Relaxed point defects in LaSbS3 (Pna21)

Each is one defect in a periodic cell, named by the atoms that it adds and removes. Nearby atoms may have rearranged, and its site needn't be the most stable one. Unless it was free, the lattice is the bulk crystal's, which may come from another functional.

One S vacancy (La12S35Sb12, charge +2), loosely relaxed in r2SCAN:
59
Lattice="0 -10.7917 0 -11.658 0 0 0 0 -12.2373" pbc="T T T"
La -3.609 -5.532 -12.215
S -6.243 -3.997 -12.177
S -4.364 -0.52 -12.156
La -9.543 -0.077 -12.171
S -0.515 -1.434 -12.055
Sb -5.372 -2.145 -10.566
La -2.241 -10.744 -10.165
S -7.405 -10.161 -10.178
S -11.217 -9.417 -10.18
S -3.254 -3.369 -10.234
Sb -11.538 -2.997 -10.155
S -9.186 -2.243 -10.226
S -5.379 -6.763 -10.127
S -1.454 -5.991 -10.094
La -7.885 -5.212 -10.061
Sb -6.237 -8.623 -8.549
Sb -0.361 -7.592 -8.538
S -0.412 -1.433 -8.259
S -8.346 -7.413 -8.197
La -9.445 -10.702 -8.13
S -2.522 -8.708 -8.121
La -3.583 -5.512 -8.116
S -6.192 -4.025 -8.069
S -4.324 -0.582 -8.1
S -10.124 -4.862 -7.977
Sb -5.377 -2.176 -6.47
Sb -11.144 -3.391 -6.285
S -11.238 -9.54 -6.072
S -5.353 -6.826 -6.074
La -7.945 -5.341 -6.097
S -3.222 -3.332 -6.134
S -9.091 -2.04 -6.121
La -2.215 -0.144 -6.108
S -7.346 -10.183 -6.038
S -1.464 -5.997 -6.009
Sb -6.226 -8.596 -4.46
Sb -0.391 -7.641 -4.473
S -2.521 -8.804 -4.121
S -8.357 -7.398 -4.08
S -10.214 -4.783 -4.14
S -6.167 -3.982 -4.105
La -9.437 -10.732 -4.031
La -3.599 -5.501 -4.049
S -0.399 -1.409 -3.975
S -4.327 -0.577 -3.999
Sb -11.332 -3.248 -2.463
Sb -5.384 -2.162 -2.412
La -7.854 -5.212 -2.124
S -5.402 -6.777 -1.994
S -1.466 -6.015 -1.982
S -3.258 -3.339 -2.042
S -9.137 -2.226 -1.986
La -2.235 -0.116 -1.985
S -7.479 -10.142 -1.85
S -11.26 -9.519 -1.939
Sb -0.364 -7.628 -0.41
Sb -6.466 -8.479 -0.312
S -2.528 -8.702 -0.043
S -8.531 -7.061 -0.027

One S vacancy (La12S35Sb12, charge -2), loosely relaxed in r2SCAN:
59
Lattice="0 -10.7917 0 -11.658 0 0 0 0 -12.2373" pbc="T T T"
La -3.673 -5.476 -12.212
S -6.277 -3.968 -12.192
S -0.471 -1.482 -12.215
S -4.324 -0.576 -12.163
La -9.591 -0.208 -12.22
Sb -5.429 -2.129 -10.593
S -7.418 -10.12 -10.183
S -11.2 -9.456 -10.183
S -1.517 -6.016 -10.167
Sb -11.046 -3.781 -10.203
S -3.323 -3.369 -10.215
La -2.05 -0.312 -10.183
S -5.399 -6.74 -10.14
La -8.008 -5.121 -10.086
S -9.079 -2.155 -10.114
Sb -6.279 -8.589 -8.582
Sb -0.384 -7.615 -8.592
S -2.532 -8.721 -8.264
S -8.363 -7.351 -8.196
La -9.49 -10.745 -8.135
La -3.626 -5.522 -8.123
S -6.219 -4.009 -8.054
S -4.281 -0.584 -8.082
S -10.236 -4.749 -7.997
S -0.422 -1.266 -7.962
Sb -5.351 -2.142 -6.475
La -2.133 -10.741 -6.102
S -11.166 -9.262 -6.113
S -5.392 -6.788 -6.07
La -8.037 -5.243 -6.111
S -3.267 -3.401 -6.139
Sb -11.328 -3.109 -6.126
S -9.117 -2.012 -6.087
S -7.373 -10.167 -6.022
S -1.502 -5.962 -6.026
Sb -6.258 -8.594 -4.456
Sb -0.374 -7.531 -4.457
S -10.195 -4.756 -4.183
S -0.46 -1.238 -4.206
S -2.515 -8.677 -4.054
S -8.348 -7.355 -4.121
S -6.2 -3.982 -4.102
La -9.529 -10.733 -4.041
La -3.628 -5.529 -4.044
S -4.301 -0.583 -4.016
Sb -5.409 -2.142 -2.445
La -8.008 -5.138 -2.14
S -3.308 -3.363 -2.069
S -9.083 -2.149 -2.075
S -11.196 -9.434 -1.975
S -5.403 -6.746 -1.978
Sb -11.042 -3.8 -1.977
La -2.04 -0.263 -2.024
S -7.474 -10.12 -1.884
S -1.527 -6.008 -1.898
Sb -0.401 -7.649 -0.364
Sb -6.482 -8.462 -0.342
S -2.48 -8.865 -0.02
S -8.515 -7.063 -0.029

One S vacancy (La12S35Sb12, charge -1, atomic moments summing to 0.5 μB), loosely relaxed in r2SCAN:
59
Lattice="0 -10.7917 0 -11.658 0 0 0 0 -12.2373" pbc="T T T"
La -3.674 -5.471 -12.206
S -6.275 -3.966 -12.186
S -0.419 -1.578 -12.208
S -4.317 -0.573 -12.168
La -9.555 -0.149 -12.198
Sb -5.419 -2.126 -10.59
Sb -11.097 -3.631 -10.336
S -7.41 -10.12 -10.166
S -11.206 -9.483 -10.171
S -1.514 -6.012 -10.171
S -3.316 -3.364 -10.208
La -2.077 -0.298 -10.189
S -5.411 -6.726 -10.134
La -8.001 -5.147 -10.092
S -9.073 -2.148 -10.143
Sb -6.278 -8.579 -8.561
Sb -0.382 -7.605 -8.593
S -2.523 -8.741 -8.273
S -8.37 -7.349 -8.195
La -9.48 -10.736 -8.128
La -3.624 -5.527 -8.124
S -10.218 -4.749 -8.092
S -6.23 -4.007 -8.065
S -4.275 -0.587 -8.081
S -0.419 -1.309 -7.966
Sb -5.345 -2.153 -6.472
Sb -11.343 -3.094 -6.156
La -2.139 -10.753 -6.09
S -11.172 -9.295 -6.111
S -5.413 -6.768 -6.074
La -8.071 -5.224 -6.108
S -3.256 -3.408 -6.143
S -9.113 -2.04 -6.092
S -7.371 -10.164 -6.028
S -1.494 -5.987 -6.03
Sb -6.257 -8.575 -4.466
Sb -0.371 -7.548 -4.455
S -0.445 -1.304 -4.203
S -8.354 -7.35 -4.111
La -3.626 -5.534 -4.054
S -10.188 -4.766 -4.073
S -6.21 -3.984 -4.089
La -9.52 -10.727 -4.048
S -2.513 -8.699 -4.04
S -4.3 -0.584 -4.009
Sb -5.407 -2.142 -2.437
La -7.994 -5.154 -2.114
S -3.307 -3.368 -2.07
S -11.206 -9.478 -1.967
S -5.419 -6.732 -1.984
S -9.068 -2.134 -2.042
La -2.059 -0.285 -2.029
S -7.476 -10.096 -1.885
S -1.536 -6.005 -1.894
Sb -11.073 -3.648 -1.925
Sb -0.404 -7.658 -0.372
Sb -6.459 -8.452 -0.336
S -2.477 -8.886 -0.039
S -8.527 -7.094 -0.034

One La vacancy (La11S36Sb12, charge -3), relaxed in r2SCAN:
59
Lattice="0 -10.7917 0 -11.658 0 0 0 0 -12.2373" pbc="T T T"
La -3.606 -5.536 -12.161
S -10.179 -4.777 -12.187
S -6.218 -4.007 -12.167
S -0.427 -1.334 -12.197
S -4.327 -0.557 -12.156
Sb -11.24 -3.114 -10.643
Sb -5.446 -2.143 -10.594
La -8.06 -5.2 -10.159
S -3.312 -3.333 -10.21
La -2.151 -0.125 -10.168
S -11.277 -9.375 -10.101
S -5.409 -6.757 -10.139
S -1.553 -5.997 -10.054
S -9.051 -2.205 -10.118
S -7.289 -10.135 -10.032
Sb -6.227 -8.598 -8.474
Sb -0.436 -7.645 -8.518
La -9.477 -10.738 -8.252
S -2.578 -8.803 -8.139
S -8.335 -7.361 -8.146
La -3.662 -5.481 -8.079
S -6.248 -3.955 -8.124
S -0.422 -1.403 -8.112
S -4.306 -0.583 -8.045
S -10.146 -4.92 -7.938
Sb -11.24 -3.299 -6.456
Sb -5.426 -2.152 -6.494
S -5.353 -6.659 -6.051
La -7.952 -5.272 -6.076
S -3.291 -3.313 -6.106
S -9.145 -2.047 -6.144
La -2.154 -0.144 -6.087
S -11.209 -9.466 -6.028
S -1.593 -5.977 -5.984
S -7.405 -10.191 -5.943
Sb -0.415 -7.635 -4.401
Sb -6.298 -8.691 -4.269
S -2.572 -8.79 -4.119
S -8.345 -7.336 -4.073
S -10.212 -4.862 -4.06
La -9.482 -10.771 -3.953
La -3.658 -5.531 -4.03
S -6.207 -3.977 -4.009
S -0.429 -1.403 -3.991
S -4.291 -0.596 -3.971
Sb -11.191 -3.239 -2.403
Sb -5.403 -2.164 -2.386
S -7.223 -10.067 -2.207
S -11.321 -9.349 -2.155
S -9.017 -2.204 -2.151
La -8.022 -5.182 -2.027
S -3.281 -3.365 -2.025
La -2.158 -0.117 -1.988
S -5.394 -6.772 -1.914
S -1.505 -6.024 -1.937
Sb -0.32 -7.672 -0.427
Sb -6.406 -8.589 -0.337
S -2.498 -8.772 -0.006
S -8.421 -7.263 -0.049

One Sb vacancy (La12S36Sb11, charge -3), loosely relaxed in r2SCAN:
59
Lattice="0 -10.7917 0 -11.658 0 0 0 0 -12.2373" pbc="T T T"
S -2.493 -8.774 -12.205
S -8.376 -7.349 -12.21
La -3.634 -5.516 -12.177
S -6.255 -3.983 -12.189
S -4.304 -0.608 -12.163
La -9.544 -0.109 -12.172
Sb -5.466 -2.155 -10.585
S -7.317 -10.102 -10.157
La -8.315 -4.919 -10.214
S -3.326 -3.363 -10.208
S -9.004 -2.082 -10.173
La -2.057 -0.336 -10.214
S -11.195 -9.513 -10.117
S -5.486 -6.625 -10.144
S -1.507 -5.954 -10.072
Sb -6.29 -8.467 -8.605
Sb -0.42 -7.62 -8.561
S -2.517 -8.837 -8.244
S -8.383 -7.264 -8.241
La -9.438 -0.123 -8.202
La -3.652 -5.485 -8.136
S -6.27 -3.998 -8.084
S -4.28 -0.61 -8.054
S -0.412 -1.456 -8.021
S -10.177 -4.827 -7.877
Sb -5.399 -2.179 -6.5
Sb -11.278 -3.253 -6.302
S -11.197 -9.351 -6.128
S -1.525 -6.003 -6.072
S -3.293 -3.406 -6.118
La -2.115 -0.093 -6.074
S -7.376 -10.213 -6.033
S -5.393 -6.776 -6.044
La -8.04 -5.275 -6.05
S -9.132 -2.051 -6.043
Sb -6.237 -8.657 -4.483
Sb -0.364 -7.559 -4.506
S -2.523 -8.682 -4.105
S -8.36 -7.489 -4.102
La -9.542 -10.663 -4.037
La -3.648 -5.544 -4.019
S -10.124 -4.817 -3.964
S -6.231 -4.011 -4.013
S -0.461 -1.254 -4.036
S -4.277 -0.593 -3.964
Sb -5.383 -2.181 -2.394
S -9.102 -2.026 -2.082
S -11.182 -9.326 -1.976
S -5.358 -6.8 -1.97
La -8.013 -5.346 -2.019
S -3.285 -3.411 -2.047
Sb -11.189 -3.338 -2.016
La -2.084 -0.077 -1.994
S -7.386 -10.197 -1.868
S -1.512 -5.982 -1.893
Sb -6.313 -8.61 -0.287
Sb -0.367 -7.565 -0.335
S -10.157 -4.826 -0.265
S -0.477 -1.427 -0.06

One interstitial S atom (La12S37Sb12, charge -2), relaxed in r2SCAN:
61
Lattice="0 -10.7917 0 -11.658 0 0 0 0 -12.2373" pbc="T T T"
La -9.458 -10.669 -12.151
S -2.553 -8.755 -12.232
Sb -6.235 -8.548 -12.22
S -10.187 -4.756 -12.22
S -8.37 -7.316 -12.114
S -0.44 -1.385 -12.124
S -4.306 -0.493 -12.103
Sb -11.302 -3.229 -10.567
Sb -5.416 -2.088 -10.608
S -5.378 -6.423 -10.208
La -7.981 -5.084 -10.192
S -3.285 -3.247 -10.214
S -9.146 -2.07 -10.195
S -7.35 -10.122 -10.13
S -11.244 -9.375 -10.118
S -1.542 -5.955 -10.119
La -2.202 -0.065 -10.143
Sb -0.419 -7.525 -8.512
Sb -6.24 -8.529 -8.369
S -8.346 -7.263 -8.276
La -9.487 -10.703 -8.151
S -2.536 -8.708 -8.162
S -0.454 -1.393 -8.151
La -3.732 -5.447 -8.127
S -4.271 -0.528 -8.093
S -10.139 -4.797 -8.045
S -6.328 -3.913 -8.043
S -7.161 -10.03 -6.609
Sb -11.299 -3.212 -6.534
Sb -5.398 -2.115 -6.504
S -11.252 -9.367 -6.164
S -5.376 -6.778 -6.144
La -7.961 -5.406 -6.077
S -3.279 -3.341 -6.142
S -9.236 -1.995 -6.141
La -2.154 -0.079 -6.085
S -1.519 -5.973 -5.969
Sb -0.413 -7.527 -4.412
Sb -6.378 -9.196 -4.278
S -7.208 -0.776 -4.217
S -2.497 -8.768 -4.06
S -8.403 -7.705 -4.074
La -3.739 -5.561 -4.051
La -9.729 -10.648 -4.003
S -6.28 -4.044 -4.033
S -0.512 -1.426 -4.002
S -4.118 -0.604 -3.999
S -10.067 -4.85 -3.914
Sb -5.547 -2.092 -2.521
Sb -11.233 -3.289 -2.325
S -3.321 -3.345 -2.124
S -1.502 -6.021 -1.989
La -7.929 -5.431 -2.004
S -9.216 -1.974 -1.966
La -2.172 -0.147 -1.973
S -5.372 -6.833 -1.925
S -11.254 -9.408 -1.85
S -7.227 -10.101 -1.597
Sb -0.455 -7.537 -0.304
S -6.291 -3.853 -0.056
La -3.701 -5.36 -0.018

One interstitial S atom (La12S37Sb12, charge -1, atomic moments summing to 0.7 μB), relaxed in r2SCAN:
61
Lattice="0 -10.7917 0 -11.658 0 0 0 0 -12.2373" pbc="T T T"
La -9.464 -10.67 -12.168
S -2.557 -8.74 -12.223
Sb -6.245 -8.561 -12.227
La -3.695 -5.44 -12.226
S -10.173 -4.733 -12.236
S -8.382 -7.338 -12.124
S -0.437 -1.375 -12.139
S -4.302 -0.53 -12.129
Sb -11.293 -3.21 -10.576
Sb -5.42 -2.117 -10.615
S -5.405 -6.558 -10.158
La -8.006 -5.133 -10.181
S -3.299 -3.291 -10.222
S -9.135 -2.06 -10.206
S -7.333 -10.122 -10.126
S -11.259 -9.381 -10.134
S -1.54 -5.949 -10.13
La -2.21 -0.073 -10.145
Sb -0.43 -7.536 -8.53
Sb -6.256 -8.556 -8.341
La -9.499 -10.69 -8.165
S -2.563 -8.703 -8.18
S -8.377 -7.325 -8.232
La -3.71 -5.474 -8.12
S -6.304 -3.951 -8.067
S -0.453 -1.388 -8.146
S -4.306 -0.556 -8.076
S -10.126 -4.789 -8.04
S -7.239 -10.052 -6.465
Sb -11.276 -3.194 -6.517
Sb -5.376 -2.176 -6.511
S -11.285 -9.335 -6.196
S -5.387 -6.805 -6.13
La -7.966 -5.394 -6.08
S -3.268 -3.37 -6.134
S -9.213 -1.961 -6.149
La -2.167 -0.068 -6.095
S -1.513 -5.962 -5.989
Sb -0.422 -7.509 -4.425
Sb -6.348 -9.03 -4.197
S -7.197 -0.624 -4.197
S -2.512 -8.74 -4.071
S -8.403 -7.628 -4.052
La -3.723 -5.604 -4.054
La -9.776 -10.567 -4.048
S -6.256 -4.061 -4.035
S -0.519 -1.395 -4.021
S -4.105 -0.615 -3.998
S -10.071 -4.822 -3.943
Sb -5.426 -2.172 -2.515
Sb -11.209 -3.251 -2.355
S -3.291 -3.385 -2.101
S -1.506 -6 -1.974
La -7.951 -5.402 -1.997
S -9.179 -1.937 -2.041
La -2.161 -0.108 -1.978
S -11.258 -9.386 -1.854
S -5.391 -6.842 -1.927
S -7.245 -10.106 -1.646
Sb -0.451 -7.522 -0.291
S -6.279 -3.905 -0.039

One interstitial La atom (La13S36Sb12, charge +3), loosely relaxed in r2SCAN:
61
Lattice="0 -10.7917 0 -11.658 0 0 0 0 -12.2373" pbc="T T T"
Sb -0.341 -7.581 -12.232
La -3.545 -5.613 -12.21
S -6.168 -4.012 -12.166
S -4.368 -0.62 -12.197
S -0.441 -1.359 -12.111
Sb -11.419 -3.011 -10.285
La -2.136 -10.741 -10.205
S -7.322 -10.21 -10.189
S -11.226 -9.261 -10.224
S -5.509 -6.713 -10.249
S -1.447 -5.966 -10.189
La -8.186 -5.214 -10.227
S -3.256 -3.41 -10.187
S -9.12 -2.1 -10.228
Sb -5.376 -2.225 -10.136
Sb -6.283 -8.547 -8.656
Sb -0.357 -7.533 -8.306
S -8.412 -7.392 -8.283
S -0.423 -1.403 -8.309
La -9.462 -10.726 -8.188
S -2.575 -8.629 -8.196
La -3.598 -5.61 -8.207
S -6.202 -3.987 -8.23
S -4.373 -0.603 -8.197
S -10.159 -4.739 -7.932
Sb -5.194 -2.245 -6.528
S -11.284 -9.34 -6.427
S -3.171 -3.457 -6.231
Sb -11.218 -3.289 -6.161
La -2.171 -10.774 -6.129
S -5.383 -6.783 -6.14
La -7.983 -5.349 -6.147
S -7.433 -10.115 -5.974
S -1.415 -5.944 -5.988
S -9.185 -1.868 -6.009
Sb -6.222 -8.521 -4.453
S -4.306 -0.65 -4.194
La -9.948 -10.145 -4.113
S -2.581 -8.664 -4.095
S -8.4 -7.384 -4.147
Sb -0.516 -7.338 -4.124
La -3.67 -5.493 -4.082
S -10.215 -4.701 -4.089
S -6.307 -4.129 -4.067
S -0.544 -1.169 -4.095
La -7.036 -1.45 -4.025
S -1.4 -5.966 -2.19
Sb -11.238 -3.316 -2.151
S -9.22 -1.855 -2.17
S -7.411 -10.086 -2.059
La -8.02 -5.371 -2.068
La -2.218 -0.023 -2.099
S -5.386 -6.772 -1.989
S -3.165 -3.427 -1.919
S -11.31 -9.377 -1.765
Sb -5.231 -2.306 -1.523
Sb -6.254 -8.565 -0.365
S -10.179 -4.695 -0.255
La -9.451 -10.714 -0.004
S -2.577 -8.647 -0.014
S -8.401 -7.416 -0.032

One interstitial Sb atom (La12S36Sb13, charge +5), loosely relaxed in r2SCAN:
61
Lattice="0 -10.7917 0 -11.658 0 0 0 0 -12.2373" pbc="T T T"
La -9.5 -0.09 -12.181
La -3.613 -5.465 -12.129
S -0.416 -1.504 -11.89
S -2.543 -8.394 -11.803
Sb -5.396 -2.151 -10.618
S -7.281 -10.172 -10.254
Sb -11.243 -3.282 -10.263
S -11.241 -9.365 -10.21
La -7.991 -5.256 -10.18
S -3.262 -3.309 -10.216
S -5.398 -6.744 -10.106
S -1.377 -5.903 -10.105
S -9.064 -2.134 -10.13
La -2.237 -0.077 -10.116
Sb -6.201 -8.528 -8.486
Sb -0.364 -7.496 -8.42
S -2.519 -8.647 -8.159
S -8.363 -7.417 -8.183
La -3.603 -5.418 -8.166
S -4.372 -0.53 -8.151
La -9.427 -10.677 -8.136
S -10.103 -4.844 -8.055
S -6.225 -3.978 -8.132
S -0.364 -1.418 -8.127
Sb -5.442 -2.146 -6.573
Sb -11.218 -3.173 -6.373
S -5.419 -6.778 -6.161
S -3.248 -3.224 -6.209
S -11.226 -9.372 -6.117
S -1.294 -5.757 -6.145
La -7.968 -5.267 -6.092
S -9.079 -2.014 -6.101
La -2.204 -0.089 -6.128
S -7.346 -10.246 -6.031
S -2.64 -8.24 -4.704
Sb -0.243 -7.431 -4.564
Sb -6.261 -8.607 -4.54
S -0.395 -1.459 -4.283
La -3.624 -5.308 -4.214
S -8.344 -7.416 -4.071
La -9.526 -10.701 -4.038
S -6.238 -3.993 -4.005
S -10.22 -4.881 -3.914
S -4.16 -0.447 -3.816
Sb -5.428 -2.084 -2.367
Sb -2.995 -8.403 -2.167
S -5.031 -7.014 -2.103
Sb -11.145 -3.433 -2.143
S -9.121 -2.12 -2.055
S -1.61 -6.337 -2.034
La -7.999 -5.27 -2.016
S -3.328 -3.448 -2.027
La -1.961 -0.932 -1.981
S -7.402 -10.282 -1.859
S -11.447 -9.564 -1.849
Sb -6.417 -8.834 -0.114
S -10.287 -4.807 -0.068
Sb -0.143 -7.705 -0.045
S -8.39 -7.374 -0.032
S -6.215 -4.039 -0.007
S -4.262 -0.588 -0.006

One interstitial Sb atom (La12S36Sb13, charge +3), relaxed in r2SCAN:
61
Lattice="0 -10.7917 0 -11.658 0 0 0 0 -12.2373" pbc="T T T"
S -2.543 -8.669 -12.163
La -3.671 -5.57 -12.228
S -10.255 -4.844 -12.087
S -6.241 -3.994 -12.149
Sb -0.365 -7.53 -11.843
Sb -11.289 -3.157 -10.589
Sb -5.45 -2.262 -10.401
S -9.164 -1.99 -10.253
S -7.339 -10.18 -10.172
S -11.226 -9.323 -10.219
S -5.459 -6.756 -10.193
La -8.107 -5.327 -10.198
S -3.289 -3.395 -10.224
La -2.133 -0.053 -10.175
S -1.445 -6.009 -10.081
Sb -6.265 -8.606 -8.565
S -8.415 -7.435 -8.217
La -3.708 -5.534 -8.159
S -6.255 -3.978 -8.198
La -9.455 -10.645 -8.127
S -2.542 -8.736 -8.088
S -10.295 -4.807 -8.148
S -0.433 -1.252 -8.086
S -4.341 -0.573 -8.139
Sb -0.464 -7.393 -8.002
Sb -5.367 -2.208 -6.627
Sb -11.284 -3.17 -6.525
S -9.025 -2.182 -6.361
S -1.533 -5.929 -6.165
La -8.13 -5.274 -6.157
S -3.294 -3.344 -6.176
S -7.289 -10.093 -6.123
S -5.523 -6.727 -6.085
La -2.23 -0.041 -6.052
S -11.222 -9.311 -6.039
Sb -6.262 -8.521 -4.433
Sb -9.85 -9.826 -4.058
S -2.666 -8.652 -4.093
S -8.546 -7.496 -4.119
La -3.835 -5.408 -4.065
S -10.255 -4.743 -4.088
S -6.475 -4.048 -4.069
La -7.425 -1.37 -4.105
Sb -0.624 -7.266 -3.981
S -0.376 -1.219 -4.043
S -4.439 -0.596 -3.843
Sb -11.36 -3.123 -2.505
S -1.621 -5.892 -2.203
La -2.175 -10.715 -2.054
S -11.207 -9.171 -2.109
S -7.401 -10.112 -1.981
S -5.528 -6.712 -2.011
La -8.162 -5.227 -2.001
S -3.24 -3.396 -1.967
S -9.132 -2.212 -1.933
Sb -5.221 -2.083 -1.836
Sb -6.292 -8.564 -0.328
La -9.5 -10.709 -0.048
S -8.436 -7.413 -0.031
S -0.462 -1.289 -0.037
S -4.384 -0.598 -0.004

One interstitial Sb atom (La12S36Sb13, charge +4, atomic moments summing to 0.7 μB), loosely relaxed in r2SCAN:
61
Lattice="0 -10.7917 0 -11.658 0 0 0 0 -12.2373" pbc="T T T"
La -9.504 -0.072 -12.177
La -3.607 -5.485 -12.119
S -0.414 -1.494 -11.909
S -2.534 -8.392 -11.773
Sb -5.391 -2.153 -10.62
Sb -11.241 -3.256 -10.252
S -7.276 -10.163 -10.246
S -11.232 -9.359 -10.214
La -7.994 -5.251 -10.178
S -3.262 -3.316 -10.222
S -5.404 -6.736 -10.113
S -1.383 -5.872 -10.058
S -9.05 -2.121 -10.145
La -2.219 -0.069 -10.113
Sb -6.195 -8.52 -8.482
Sb -0.368 -7.476 -8.41
S -2.511 -8.659 -8.154
S -8.362 -7.417 -8.195
La -3.608 -5.429 -8.161
La -9.416 -10.671 -8.147
S -10.092 -4.807 -8.063
S -6.221 -3.969 -8.136
S -0.353 -1.394 -8.142
S -4.36 -0.542 -8.145
Sb -5.431 -2.149 -6.564
Sb -11.222 -3.157 -6.377
S -5.428 -6.762 -6.158
S -1.298 -5.798 -6.174
S -3.242 -3.245 -6.207
S -11.224 -9.381 -6.121
La -7.976 -5.257 -6.103
S -9.069 -2.011 -6.11
La -2.193 -0.098 -6.128
S -7.352 -10.216 -6.048
S -2.663 -8.296 -4.681
Sb -0.28 -7.455 -4.584
Sb -6.258 -8.6 -4.545
S -0.384 -1.414 -4.257
La -3.619 -5.341 -4.213
S -8.349 -7.414 -4.083
La -9.52 -10.692 -4.045
S -6.234 -4.018 -3.997
S -10.225 -4.88 -3.907
S -4.169 -0.491 -3.844
Sb -5.421 -2.1 -2.372
Sb -3.021 -8.448 -2.145
S -5.03 -7.005 -2.088
Sb -11.145 -3.42 -2.147
S -9.12 -2.107 -2.058
S -1.629 -6.374 -2.033
La -8.015 -5.275 -2.02
S -3.322 -3.466 -2.028
La -1.966 -0.931 -1.988
S -7.409 -10.275 -1.856
S -11.457 -9.559 -1.84
Sb -6.417 -8.828 -0.113
S -10.282 -4.784 -0.074
Sb -0.153 -7.708 -0.039
S -8.392 -7.371 -0.032
S -6.214 -4.047 -0.01
S -4.255 -0.587 -0.007

One interstitial Sb atom (La12S36Sb13, charge +2, atomic moments summing to 0.5 μB), relaxed in r2SCAN:
61
Lattice="0 -10.7917 0 -11.658 0 0 0 0 -12.2373" pbc="T T T"
S -2.593 -8.672 -12.167
S -10.284 -4.781 -12.191
S -0.468 -1.298 -12.187
S -4.389 -0.592 -12.234
S -6.248 -3.95 -12.149
Sb -0.456 -7.432 -12.026
Sb -11.319 -3.138 -10.541
S -1.468 -5.92 -10.365
Sb -5.451 -2.237 -10.372
S -5.448 -6.694 -10.174
La -8.091 -5.274 -10.217
S -3.287 -3.355 -10.215
S -9.159 -2.013 -10.233
La -2.151 -0.028 -10.163
S -7.367 -10.16 -10.141
S -11.274 -9.259 -10.132
Sb -6.28 -8.575 -8.552
S -2.622 -8.642 -8.168
S -8.399 -7.363 -8.22
La -3.595 -5.567 -8.187
S -6.193 -3.959 -8.208
La -9.49 -10.637 -8.113
Sb -0.403 -7.56 -8.07
S -10.264 -4.813 -8.132
S -0.458 -1.297 -8.082
S -4.341 -0.55 -8.139
Sb -5.327 -2.21 -6.605
Sb -11.307 -3.228 -6.532
S -9.084 -2.148 -6.279
S -7.299 -10.049 -6.192
S -3.255 -3.364 -6.185
La -2.258 -10.707 -6.098
S -11.283 -9.255 -6.139
S -5.437 -6.681 -6.129
La -8.057 -5.232 -6.138
S -1.473 -5.953 -6.019
Sb -6.323 -8.438 -4.495
S -8.417 -7.267 -4.166
S -2.599 -8.644 -4.05
Sb -0.489 -7.324 -4.061
La -3.724 -5.444 -4.074
S -6.382 -3.961 -4.074
La -7.402 -1.254 -4.102
Sb -10.399 -10.556 -3.988
S -10.255 -4.786 -3.983
S -0.601 -1.362 -4.044
S -4.425 -0.586 -3.857
Sb -11.299 -3.404 -2.232
S -1.496 -5.94 -2.126
La -8.045 -5.244 -2.064
La -2.241 -10.722 -2
S -11.255 -9.368 -2.022
S -5.451 -6.731 -2.024
S -3.199 -3.375 -1.988
S -9.164 -2.158 -1.953
S -7.413 -10.084 -1.944
Sb -5.211 -2.091 -1.859
Sb -6.272 -8.557 -0.34
La -9.505 -10.669 -0.012
S -8.401 -7.365 -0.041
La -3.673 -5.524 -0.006

S in place of one La atom (La11S37Sb12, charge +1), relaxed in r2SCAN:
60
Lattice="0 -10.7917 0 -11.658 0 0 0 0 -12.2373" pbc="T T T"
S -2.478 -8.671 -12.229
La -3.629 -5.547 -12.186
S -6.236 -4.014 -12.163
S -10.135 -0.999 -12.212
S -4.198 -0.591 -12.157
S -10.152 -4.951 -11.973
Sb -5.35 -2.166 -10.58
S -9.394 -1.896 -10.565
La -7.881 -5.505 -10.173
Sb -11.478 -3.843 -10.247
S -3.222 -3.358 -10.215
La -2.159 -10.757 -10.121
S -11.246 -9.33 -10.098
S -5.303 -6.888 -10.14
S -1.42 -5.977 -10.069
S -7.239 -10.215 -9.93
Sb -6.177 -8.69 -8.358
Sb -0.32 -7.624 -8.432
S -10.112 -4.603 -8.284
La -9.436 -10.528 -8.165
S -6.264 -3.94 -8.179
S -2.519 -8.655 -8.118
S -8.335 -7.432 -8.064
La -3.668 -5.482 -8.076
S -0.389 -1.311 -8.07
S -4.268 -0.551 -8.078
Sb -5.391 -2.139 -6.514
Sb -11.265 -3.047 -6.438
S -9.092 -1.973 -6.157
S -5.364 -6.619 -6.055
La -7.879 -5.249 -6.064
S -3.279 -3.318 -6.135
La -2.185 -0.052 -6.071
S -7.339 -10.178 -5.968
S -11.223 -9.383 -6.022
S -1.48 -5.877 -5.961
Sb -0.397 -7.503 -4.388
Sb -6.267 -8.681 -4.273
S -2.555 -8.657 -4.133
S -8.353 -7.35 -4.089
La -3.657 -5.509 -4.052
S -0.425 -1.45 -4.052
La -9.488 -10.644 -4.013
S -6.266 -3.946 -3.951
S -4.292 -0.568 -4.017
S -10.061 -4.679 -3.866
Sb -11.556 -3.394 -2.418
Sb -5.333 -2.136 -2.378
S -7.208 -10.148 -2.274
La -2.204 -10.721 -2.063
S -11.299 -9.411 -2.109
S -1.434 -6.006 -1.953
La -7.947 -5.35 -1.956
S -3.227 -3.383 -2.038
S -5.37 -6.85 -1.917
S -9.408 -2.069 -1.708
Sb -6.323 -8.719 -0.368
Sb -0.246 -7.677 -0.405
S -8.365 -7.451 -0.05
S -0.539 -1.458 -0.014
